Relaxed structures from a DFT study of the etch step *Hf + *OH + HBr(g) → *Hf-Br + H2O(g) (HBr turning OH into H2O; once the site has reacted with 1 HBr) on bare monoclinic HfO2(-111)

They can include metastable forms and reference structures, such as a clean host or a free molecule. Learned potentials proposed many of the starting structures, and made any amorphous part.

A slab (BrHHf36O72), relaxed in r2SCAN+rVV10 with the first 36 atoms held:
110
Lattice="11.8704 0 0 -4.9449 11.0328 0 0 0 22.5" pbc="T T F"
O 7.925 3.174 6
O 2.319 6.852 6
O -3.286 10.529 6
O 10.59 0.415 6.448
O 4.985 4.093 6.448
O -0.62 7.771 6.448
O 4.385 0.5 6.553
O -1.22 4.177 6.553
O 5.045 7.855 6.553
O 8.164 0.628 6.949
Hf 9.442 2.306 6.904
O 2.559 4.306 6.949
Hf 3.837 5.984 6.904
O -3.046 7.983 6.949
Hf -1.768 9.662 6.904
O 1.771 1.988 7.136
O 8.036 5.665 7.136
O 2.431 9.343 7.136
Hf 3.791 2.556 7.16
Hf -1.815 6.234 7.16
Hf 4.451 9.911 7.16
Hf 6.25 0.095 7.445
Hf 0.579 0.316 7.425
Hf 0.645 3.773 7.445
Hf 6.844 3.994 7.425
Hf 6.91 7.45 7.445
Hf 1.239 7.671 7.425
O 5.826 2.099 7.943
O 0.221 5.776 7.943
O 6.486 9.454 7.943
O -0.571 2.208 8.154
O 5.695 5.886 8.154
O 0.089 9.564 8.154
O 8.513 3.061 8.492
O 2.908 6.738 8.492
O -2.697 10.416 8.492
O 3.735 2.886 9.132
O -1.862 6.578 9.128
O 4.393 10.262 9.136
O 6.646 0.181 9.503
O 1.033 3.853 9.497
O 7.293 7.539 9.497
O 0.231 0.272 9.73
O 6.485 3.934 9.734
O 0.891 7.622 9.739
Hf 5.495 2.014 10.034
Hf -0.117 5.702 10.032
Hf 6.123 9.398 10.063
O 4.216 0.43 10.188
O -1.396 4.114 10.184
O 4.869 7.784 10.193
Hf -0.299 2.243 10.273
Hf 5.981 5.925 10.266
Hf 0.388 9.604 10.277
Hf 8.529 3.544 10.483
Hf 2.934 7.217 10.503
Hf -2.663 10.873 10.477
O 9.644 1.689 10.59
O 4.034 5.346 10.564
O -1.555 9.025 10.577
Hf 2.777 3.768 10.731
Hf -2.841 7.434 10.732
Hf 8.408 0.063 10.795
O 1.764 1.828 11.049
O 8.023 5.526 11.017
O 2.426 9.196 11.065
O 7.224 1.913 11.294
O 1.61 5.586 11.278
O -3.971 9.277 11.261
O 4.509 2.876 11.649
O -1.093 6.549 11.65
O 5.165 10.24 11.665
O -0.231 2.773 12.288
O 5.989 6.384 12.272
O 0.411 10.101 12.282
O 8.818 3.612 12.59
O 3.209 7.221 12.608
O -2.365 10.942 12.605
O 2.414 3.667 12.827
O -3.186 7.364 12.818
O 8.057 0.012 12.913
Hf 1.479 1.72 13.21
Hf 7.589 2.024 13.337
Hf 7.646 5.489 13.333
Hf 1.992 5.668 13.333
Hf 2.08 9.13 13.349
Hf -3.623 9.365 13.313
O 0.221 0.145 13.459
Hf 4.455 3.228 13.62
O 6.47 3.804 13.609
Hf -1.143 6.912 13.614
O 0.868 7.457 13.613
O 6.35 8.813 13.743
Hf -1.292 3.516 13.793
Hf 5.128 10.575 13.802
O 5.687 1.485 13.879
O 0.096 5.118 13.887
Hf 5.059 7.159 13.866
Hf -0.515 10.818 13.883
O 9.454 1.75 14.207
O 3.857 5.261 14.218
O -1.734 8.953 14.192
O 3.24 1.679 14.31
O -2.346 5.365 14.296
O 3.911 8.968 14.316
O 0.28 2.514 14.836
O 6.586 6.291 14.764
O 0.985 9.934 14.775
H 0.002 1.799 15.445
Br 5.89 10.819 16.344

A slab (Br2H2Hf36O72), relaxed in r2SCAN+rVV10 with the first 36 atoms held:
112
Lattice="11.8704 0 0 -4.9449 11.0328 0 0 0 25" pbc="T T F"
O 7.925 3.174 6
O 2.319 6.852 6
O -3.286 10.529 6
O 10.59 0.415 6.448
O 4.985 4.093 6.448
O -0.62 7.771 6.448
O 4.385 0.5 6.553
O -1.22 4.177 6.553
O 5.045 7.855 6.553
O 8.164 0.628 6.949
Hf 9.442 2.306 6.904
O 2.559 4.306 6.949
Hf 3.837 5.984 6.904
O -3.046 7.983 6.949
Hf -1.768 9.662 6.904
O 1.771 1.988 7.136
O 8.036 5.665 7.136
O 2.431 9.343 7.136
Hf 3.791 2.556 7.16
Hf -1.815 6.234 7.16
Hf 4.451 9.911 7.16
Hf 6.25 0.095 7.445
Hf 0.579 0.316 7.425
Hf 0.645 3.773 7.445
Hf 6.844 3.994 7.425
Hf 6.91 7.45 7.445
Hf 1.239 7.671 7.425
O 5.826 2.099 7.943
O 0.221 5.776 7.943
O 6.486 9.454 7.943
O -0.571 2.208 8.154
O 5.695 5.886 8.154
O 0.089 9.564 8.154
O 8.513 3.061 8.492
O 2.908 6.738 8.492
O -2.697 10.416 8.492
O 3.731 2.9 9.134
O -1.872 6.566 9.122
O 4.396 10.244 9.137
O 6.643 0.176 9.502
O 1.031 3.838 9.5
O 7.289 7.543 9.492
O 0.235 0.269 9.731
O 6.49 3.937 9.731
O 0.888 7.624 9.733
Hf 5.48 2.026 10.031
Hf -0.102 5.7 10.042
Hf 6.134 9.377 10.044
O 4.216 0.431 10.185
O -1.378 4.102 10.238
O 4.867 7.787 10.215
Hf -0.294 2.234 10.278
Hf 5.985 5.923 10.267
Hf 0.382 9.596 10.276
O 9.632 1.67 10.549
Hf 8.533 3.536 10.483
Hf 2.92 7.192 10.521
Hf -2.663 10.881 10.474
O 4.055 5.347 10.578
O -1.566 9.039 10.569
Hf -2.84 7.436 10.726
Hf 8.382 0.07 10.759
Hf 2.765 3.789 10.759
O 8.035 5.515 11.024
O 1.775 1.835 11.064
O 2.428 9.182 11.064
O 7.221 1.914 11.285
O 1.626 5.591 11.262
O -3.983 9.282 11.275
O 4.505 2.877 11.644
O -1.11 6.595 11.598
O 5.198 10.264 11.664
O -0.284 2.573 12.323
O 6.046 6.439 12.26
O 0.41 10.099 12.282
O 8.845 3.571 12.592
O -2.389 10.945 12.604
O 3.195 7.219 12.66
O -3.165 7.361 12.826
O 2.399 3.67 12.861
O 3.104 11.028 12.858
Hf 1.498 1.712 13.234
Hf 7.606 1.994 13.33
Hf 7.668 5.479 13.338
Hf 2.077 9.108 13.334
Hf -3.599 9.363 13.328
O 0.004 5.079 13.545
Hf 2.006 5.666 13.479
O 0.832 7.465 13.542
Hf 4.487 3.225 13.608
O 6.512 3.787 13.586
Hf -1.139 6.881 13.57
O 0.254 0.142 13.707
Hf 5.141 10.578 13.671
Hf -1.28 3.505 13.78
Hf 5.08 7.137 13.847
O 6.366 8.836 13.8
O 5.719 1.47 13.888
Hf -0.504 10.807 13.892
O 4.049 5.225 14.054
O 9.479 1.654 14.22
O -1.736 8.978 14.206
O 3.262 1.668 14.322
O -2.345 5.34 14.321
O 3.934 9.013 14.32
O 6.615 6.295 14.764
O 1.002 9.925 14.777
O 0.366 2.654 14.859
H 0.852 3.282 15.422
Br 1.737 5.545 16.125
H 4.501 9.629 16.735
Br 5.489 10.657 16.69

A slab (Br2H2Hf36O72), relaxed in r2SCAN+rVV10 with the first 36 atoms held:
112
Lattice="11.8704 0 0 -4.9449 11.0328 0 0 0 25" pbc="T T F"
O 7.925 3.174 6
O 2.319 6.852 6
O -3.286 10.529 6
O 10.59 0.415 6.448
O 4.985 4.093 6.448
O -0.62 7.771 6.448
O 4.385 0.5 6.553
O -1.22 4.177 6.553
O 5.045 7.855 6.553
O 8.164 0.628 6.949
Hf 9.442 2.306 6.904
O 2.559 4.306 6.949
Hf 3.837 5.984 6.904
O -3.046 7.983 6.949
Hf -1.768 9.662 6.904
O 1.771 1.988 7.136
O 8.036 5.665 7.136
O 2.431 9.343 7.136
Hf 3.791 2.556 7.16
Hf -1.815 6.234 7.16
Hf 4.451 9.911 7.16
Hf 6.25 0.095 7.445
Hf 0.579 0.316 7.425
Hf 0.645 3.773 7.445
Hf 6.844 3.994 7.425
Hf 6.91 7.45 7.445
Hf 1.239 7.671 7.425
O 5.826 2.099 7.943
O 0.221 5.776 7.943
O 6.486 9.454 7.943
O -0.571 2.208 8.154
O 5.695 5.886 8.154
O 0.089 9.564 8.154
O 8.513 3.061 8.492
O 2.908 6.738 8.492
O -2.697 10.416 8.492
O 3.734 2.907 9.132
O -1.874 6.57 9.125
O 4.399 10.248 9.129
O 6.637 0.179 9.498
O 1.032 3.842 9.499
O 7.297 7.542 9.494
O 0.235 0.266 9.735
O 6.493 3.943 9.73
O 0.886 7.624 9.732
Hf 5.477 2.03 10.03
Hf -0.104 5.703 10.042
Hf 6.145 9.371 10.037
O 4.214 0.431 10.19
O -1.382 4.103 10.222
O 4.869 7.785 10.198
Hf -0.295 2.237 10.274
Hf 5.987 5.928 10.272
Hf 0.38 9.597 10.278
Hf 8.534 3.538 10.484
Hf 2.921 7.197 10.521
Hf -2.666 10.868 10.477
O 9.637 1.667 10.56
O 4.058 5.352 10.582
O -1.566 9.035 10.568
Hf 8.37 0.072 10.737
Hf -2.842 7.439 10.742
Hf 2.767 3.801 10.753
O 1.786 1.833 11.049
O 8.035 5.512 11.04
O 2.427 9.184 11.053
O 7.221 1.923 11.28
O 1.626 5.597 11.263
O -3.984 9.28 11.293
O 4.508 2.885 11.639
O -1.109 6.591 11.608
O 5.169 10.233 11.634
O -0.26 2.631 12.309
O 6.052 6.472 12.261
O 0.417 10.1 12.285
O 8.871 3.553 12.598
O -2.373 10.94 12.615
O 3.201 7.227 12.66
O 8.044 0.003 12.832
O -3.169 7.374 12.84
O 2.406 3.678 12.85
Hf 1.523 1.718 13.185
Hf 7.614 1.99 13.33
Hf 7.672 5.49 13.345
Hf 2.082 9.11 13.337
Hf -3.588 9.376 13.374
O 0.208 0.183 13.533
Hf 2.016 5.666 13.485
Hf 4.499 3.236 13.602
O 6.526 3.791 13.57
O 0.018 5.065 13.58
Hf -1.131 6.884 13.579
O 0.848 7.454 13.565
Hf 5.134 10.585 13.597
Hf -1.271 3.499 13.783
O 6.377 8.868 13.846
O 5.732 1.477 13.888
Hf 5.085 7.158 13.856
Hf -0.495 10.808 13.899
O 4.063 5.237 14.045
O 9.497 1.618 14.233
O -1.682 8.946 14.174
O 3.276 1.684 14.295
O -2.341 5.337 14.319
O 3.947 9.04 14.299
O 6.621 6.305 14.766
O 1.015 9.932 14.777
O 0.391 2.58 14.888
H 0.882 3.257 15.397
H 0.8 0.937 15.945
Br 1.763 5.419 16.128
Br -3.609 10.709 16.436

A slab (Br2H2Hf36O72), relaxed in r2SCAN+rVV10 with the first 36 atoms held:
112
Lattice="11.8704 0 0 -4.9449 11.0328 0 0 0 25" pbc="T T F"
O 7.925 3.174 6
O 2.319 6.852 6
O -3.286 10.529 6
O 10.59 0.415 6.448
O 4.985 4.093 6.448
O -0.62 7.771 6.448
O 4.385 0.5 6.553
O -1.22 4.177 6.553
O 5.045 7.855 6.553
O 8.164 0.628 6.949
Hf 9.442 2.306 6.904
O 2.559 4.306 6.949
Hf 3.837 5.984 6.904
O -3.046 7.983 6.949
Hf -1.768 9.662 6.904
O 1.771 1.988 7.136
O 8.036 5.665 7.136
O 2.431 9.343 7.136
Hf 3.791 2.556 7.16
Hf -1.815 6.234 7.16
Hf 4.451 9.911 7.16
Hf 6.25 0.095 7.445
Hf 0.579 0.316 7.425
Hf 0.645 3.773 7.445
Hf 6.844 3.994 7.425
Hf 6.91 7.45 7.445
Hf 1.239 7.671 7.425
O 5.826 2.099 7.943
O 0.221 5.776 7.943
O 6.486 9.454 7.943
O -0.571 2.208 8.154
O 5.695 5.886 8.154
O 0.089 9.564 8.154
O 8.513 3.061 8.492
O 2.908 6.738 8.492
O -2.697 10.416 8.492
O 3.732 2.903 9.134
O -1.874 6.558 9.121
O 4.396 10.243 9.131
O 6.638 0.179 9.5
O 1.03 3.841 9.502
O 7.292 7.539 9.491
O 0.234 0.272 9.73
O 6.492 3.939 9.731
O 0.886 7.621 9.73
Hf 5.478 2.03 10.03
Hf -0.099 5.699 10.041
Hf 6.14 9.374 10.031
O 4.216 0.432 10.187
O -1.377 4.1 10.247
O 4.869 7.786 10.209
Hf -0.295 2.239 10.295
Hf 5.984 5.923 10.27
Hf 0.379 9.593 10.275
Hf 8.537 3.532 10.49
Hf 2.921 7.192 10.521
Hf -2.666 10.885 10.472
O 9.631 1.667 10.55
O 4.056 5.348 10.58
O -1.569 9.039 10.564
Hf 8.371 0.072 10.74
Hf -2.839 7.439 10.722
Hf 2.763 3.791 10.761
O 8.034 5.507 11.035
O 1.774 1.839 11.062
O 2.428 9.178 11.051
O 7.223 1.922 11.283
O 1.626 5.593 11.267
O -3.987 9.288 11.27
O 4.506 2.879 11.643
O -1.105 6.6 11.593
O 5.196 10.261 11.64
O -0.292 2.564 12.349
O 6.045 6.453 12.261
O 0.409 10.09 12.279
O 8.867 3.553 12.623
O -2.386 10.943 12.6
O 3.2 7.223 12.667
O -3.166 7.374 12.811
O 3.088 11.02 12.823
O 2.403 3.672 12.86
Hf 1.5 1.711 13.233
Hf 7.618 1.977 13.332
Hf 7.666 5.48 13.328
Hf 2.082 9.11 13.336
Hf -3.594 9.363 13.327
Hf 2.011 5.664 13.486
O 0.84 7.461 13.547
Hf 4.495 3.226 13.605
O 6.521 3.78 13.578
O 0 5.076 13.568
Hf -1.137 6.899 13.559
Hf 5.142 10.577 13.61
O 0.257 0.136 13.719
Hf -1.272 3.513 13.841
O 6.378 8.839 13.825
O 5.729 1.467 13.883
Hf 5.084 7.146 13.858
Hf -0.5 10.809 13.887
O 4.055 5.225 14.052
O 9.495 1.563 14.217
O -1.732 8.979 14.206
O 3.275 1.666 14.315
O -2.353 5.389 14.298
O 3.95 9.043 14.306
O 6.619 6.29 14.763
O 1.003 9.926 14.773
O 0.421 2.641 14.852
H 0.899 3.267 15.424
Br 1.754 5.529 16.132
Br 9.798 3.722 16.735
H 10.26 2.445 17.166

A slab (Br2Hf36O71), relaxed in r2SCAN+rVV10 with the first 36 atoms held:
109
Lattice="11.8704 0 0 -4.9449 11.0328 0 0 0 25" pbc="T T F"
O 7.92 3.17 6
O 2.32 6.85 6
O -3.29 10.53 6
O 10.59 0.42 6.45
O 4.99 4.09 6.45
O -0.62 7.77 6.45
O 4.38 0.5 6.55
O -1.22 4.18 6.55
O 5.04 7.85 6.55
Hf 9.44 2.31 6.9
Hf 3.84 5.98 6.9
Hf -1.77 9.66 6.9
O 8.16 0.63 6.95
O 2.56 4.31 6.95
O -3.05 7.98 6.95
O 1.77 1.99 7.14
O 8.04 5.67 7.14
O 2.43 9.34 7.14
Hf 3.79 2.56 7.16
Hf -1.81 6.23 7.16
Hf 4.45 9.91 7.16
Hf 6.25 0.09 7.45
Hf 0.58 0.32 7.42
Hf 0.65 3.77 7.45
Hf 6.84 3.99 7.42
Hf 6.91 7.45 7.45
Hf 1.24 7.67 7.42
O 5.83 2.1 7.94
O 0.22 5.78 7.94
O 6.49 9.45 7.94
O -0.57 2.21 8.15
O 5.69 5.89 8.15
O 0.09 9.56 8.15
O 8.51 3.06 8.49
O 2.91 6.74 8.49
O -2.7 10.42 8.49
O 3.737 2.903 9.12
O -1.869 6.557 9.13
O 4.397 10.266 9.13
O 6.641 0.176 9.5
O 1.028 3.854 9.503
O 7.298 7.541 9.495
O 0.228 0.28 9.733
O 6.481 3.942 9.73
O 0.893 7.624 9.73
Hf 5.501 2.02 10.038
Hf -0.116 5.705 10.029
Hf 6.14 9.389 10.023
O 4.219 0.423 10.167
O -1.383 4.105 10.25
O 4.872 7.791 10.168
Hf -0.302 2.258 10.32
Hf 5.989 5.925 10.277
Hf 0.379 9.597 10.272
Hf 8.513 3.529 10.501
Hf 2.939 7.23 10.496
Hf -2.663 10.875 10.459
O 9.651 1.68 10.585
O 4.054 5.351 10.602
O -1.569 9.028 10.558
Hf 2.78 3.775 10.72
Hf -2.844 7.432 10.734
Hf 8.363 0.098 10.768
O 1.763 1.829 11.048
O 8.033 5.514 11.03
O 2.432 9.2 11.048
O 7.232 1.926 11.277
O 1.623 5.603 11.268
O -3.985 9.29 11.267
O 4.45 2.819 11.611
O -1.069 6.599 11.622
O 5.177 10.241 11.633
O 6.042 6.506 12.257
O 0.404 10.073 12.28
O -0.211 2.697 12.407
O 8.857 3.586 12.628
O 3.218 7.248 12.611
O -2.357 10.944 12.578
O 2.426 3.667 12.82
O -3.174 7.376 12.81
O 8.009 0.017 12.855
Hf 1.543 1.689 13.184
O 6.407 3.844 13.249
Hf 7.646 5.475 13.349
Hf 1.997 5.672 13.323
Hf 2.099 9.142 13.344
Hf -3.583 9.358 13.32
Hf 7.632 2.029 13.441
O 0.287 0.139 13.635
Hf 4.479 3.25 13.568
Hf -1.115 6.936 13.583
Hf 5.165 10.579 13.592
O 0.903 7.458 13.663
O 0.08 5.107 13.788
O 5.709 1.516 13.856
Hf -1.357 3.543 13.874
Hf 5.071 7.174 13.854
O 6.405 8.836 13.867
Hf -0.485 10.839 13.88
O 9.683 1.519 13.984
O 3.873 5.278 14.186
O -2.312 5.445 14.245
O -1.715 8.983 14.197
O 3.284 1.66 14.282
O 3.951 9.034 14.306
O 6.55 6.248 14.765
O 1.019 9.967 14.773
Br 0.481 2.629 15.637
Br 8.13 3.204 15.829

A slab (Br2Hf36O71), relaxed in r2SCAN+rVV10 with the first 36 atoms held:
109
Lattice="11.8704 0 0 -4.9449 11.0328 0 0 0 25" pbc="T T F"
O 7.925 3.174 6
O 2.319 6.852 6
O -3.286 10.529 6
O 10.59 0.415 6.448
O 4.985 4.093 6.448
O -0.62 7.771 6.448
O 4.385 0.5 6.553
O -1.22 4.177 6.553
O 5.045 7.855 6.553
O 8.164 0.628 6.949
Hf 9.442 2.306 6.904
O 2.559 4.306 6.949
Hf 3.837 5.984 6.904
O -3.046 7.983 6.949
Hf -1.768 9.662 6.904
O 1.771 1.988 7.136
O 8.036 5.665 7.136
O 2.431 9.343 7.136
Hf 3.791 2.556 7.16
Hf -1.815 6.234 7.16
Hf 4.451 9.911 7.16
Hf 6.25 0.095 7.445
Hf 0.579 0.316 7.425
Hf 0.645 3.773 7.445
Hf 6.844 3.994 7.425
Hf 6.91 7.45 7.445
Hf 1.239 7.671 7.425
O 5.826 2.099 7.943
O 0.221 5.776 7.943
O 6.486 9.454 7.943
O -0.571 2.208 8.154
O 5.695 5.886 8.154
O 0.089 9.564 8.154
O 8.513 3.061 8.492
O 2.908 6.738 8.492
O -2.697 10.416 8.492
O 3.735 2.878 9.131
O -1.87 6.561 9.127
O 4.389 10.261 9.138
O 6.646 0.179 9.506
O 1.028 3.845 9.501
O 7.29 7.541 9.496
O 0.232 0.279 9.729
O 6.485 3.932 9.732
O 0.892 7.623 9.736
Hf 5.498 2.01 10.034
Hf -0.118 5.705 10.032
Hf 6.115 9.402 10.07
O 4.216 0.43 10.193
O -1.383 4.108 10.243
O 4.868 7.783 10.197
Hf -0.299 2.243 10.297
Hf 5.983 5.925 10.263
Hf 0.389 9.605 10.275
Hf 8.522 3.541 10.481
Hf 2.933 7.215 10.5
Hf -2.664 10.866 10.464
O 9.642 1.695 10.588
O 4.036 5.342 10.553
O -1.562 9.027 10.554
Hf 2.783 3.769 10.727
Hf -2.847 7.439 10.729
Hf 8.42 0.058 10.811
O 8.02 5.526 11.012
O 1.766 1.823 11.053
O 2.426 9.194 11.071
O 7.229 1.913 11.297
O 1.609 5.58 11.268
O -3.976 9.284 11.266
O 4.516 2.878 11.645
O -1.093 6.586 11.63
O 5.178 10.254 11.667
O 5.979 6.379 12.269
O 0.397 10.081 12.283
O -0.24 2.669 12.381
O 8.804 3.622 12.592
O 3.19 7.19 12.594
O -2.376 10.933 12.591
O 2.415 3.651 12.818
O -3.193 7.364 12.813
O 8.056 0.006 12.926
Hf 1.526 1.673 13.188
Hf 7.584 2.011 13.344
Hf 7.626 5.498 13.335
Hf 1.979 5.653 13.326
Hf 2.073 9.114 13.345
Hf -3.634 9.363 13.323
O 0.243 0.15 13.598
Hf 4.463 3.225 13.617
O 6.469 3.801 13.61
Hf -1.151 6.913 13.597
O 0.041 5.12 13.744
O 0.868 7.443 13.652
O 6.341 8.809 13.737
Hf -1.36 3.542 13.79
O 5.697 1.478 13.882
Hf 5.039 7.151 13.862
Hf 5.124 10.569 13.872
Hf -0.509 10.803 13.891
O 9.452 1.762 14.211
O 3.853 5.249 14.21
O -1.742 8.961 14.19
O 3.273 1.652 14.288
O -2.367 5.381 14.305
O 3.894 8.928 14.272
O 6.571 6.293 14.765
O 0.991 9.931 14.776
Br 0.487 2.7 15.577
Br 5.515 10.604 16.422

A slab (Br2Hf36O71), relaxed in r2SCAN+rVV10 with the first 36 atoms held:
109
Lattice="11.8704 0 0 -4.9449 11.0328 0 0 0 25" pbc="T T F"
O 7.925 3.174 6
O 2.319 6.852 6
O -3.286 10.529 6
O 10.59 0.415 6.448
O 4.985 4.093 6.448
O -0.62 7.771 6.448
O 4.385 0.5 6.553
O -1.22 4.177 6.553
O 5.045 7.855 6.553
O 8.164 0.628 6.949
Hf 9.442 2.306 6.904
O 2.559 4.306 6.949
Hf 3.837 5.984 6.904
O -3.046 7.983 6.949
Hf -1.768 9.662 6.904
O 1.771 1.988 7.136
O 8.036 5.665 7.136
O 2.431 9.343 7.136
Hf 3.791 2.556 7.16
Hf -1.815 6.234 7.16
Hf 4.451 9.911 7.16
Hf 6.25 0.095 7.445
Hf 0.579 0.316 7.425
Hf 0.645 3.773 7.445
Hf 6.844 3.994 7.425
Hf 6.91 7.45 7.445
Hf 1.239 7.671 7.425
O 5.826 2.099 7.943
O 0.221 5.776 7.943
O 6.486 9.454 7.943
O -0.571 2.208 8.154
O 5.695 5.886 8.154
O 0.089 9.564 8.154
O 8.513 3.061 8.492
O 2.908 6.738 8.492
O -2.697 10.416 8.492
O 3.728 2.901 9.132
O -1.87 6.566 9.122
O 4.403 10.26 9.128
O 6.641 0.184 9.496
O 1.034 3.844 9.506
O 7.293 7.545 9.492
O 0.237 0.279 9.728
O 6.484 3.946 9.729
O 0.883 7.62 9.74
Hf 5.481 2.029 10.023
Hf -0.099 5.701 10.041
Hf 6.141 9.379 10.029
O 4.214 0.426 10.169
O -1.377 4.096 10.224
O 4.868 7.794 10.192
Hf -0.298 2.247 10.296
Hf 5.975 5.938 10.292
Hf 0.387 9.598 10.283
Hf 8.526 3.55 10.482
Hf 2.922 7.208 10.519
Hf -2.659 10.873 10.463
O 9.644 1.682 10.582
O 4.049 5.351 10.576
O -1.557 9.024 10.59
Hf 8.371 0.081 10.739
Hf -2.846 7.427 10.725
Hf 2.769 3.797 10.76
O 8.011 5.522 11.032
O 2.441 9.195 11.037
O 1.773 1.827 11.058
O 7.225 1.934 11.27
O 1.627 5.594 11.276
O -3.984 9.288 11.269
O 4.5 2.864 11.632
O -1.151 6.514 11.606
O 5.205 10.273 11.632
O 6.012 6.476 12.292
O 0.449 10.155 12.268
O -0.232 2.66 12.388
O 8.865 3.581 12.589
O 3.234 7.247 12.637
O -2.367 10.942 12.586
O 8.051 0.017 12.822
O -3.173 7.378 12.819
O 2.386 3.663 12.856
Hf 1.565 1.692 13.189
Hf 7.621 1.997 13.322
O 0.799 7.501 13.307
Hf 2.095 9.113 13.345
Hf -3.599 9.363 13.324
Hf 7.621 5.518 13.352
Hf 2.033 5.704 13.448
Hf 4.511 3.212 13.589
O 6.526 3.79 13.565
Hf -1.137 6.92 13.559
Hf 5.161 10.615 13.596
O 0.274 0.17 13.665
Hf -1.321 3.564 13.799
O 0.062 5.136 13.77
O 6.385 8.863 13.843
O 5.758 1.466 13.908
Hf 5.021 7.169 13.934
Hf -0.48 10.81 13.883
O 4.068 5.168 13.964
O 9.495 1.66 14.212
O -1.722 8.976 14.19
O 3.301 1.641 14.291
O -2.363 5.368 14.295
O 3.985 9.114 14.258
O 6.59 6.309 14.793
O 0.997 9.9 14.774
Br 0.445 2.662 15.626
Br 2.523 6.815 15.858
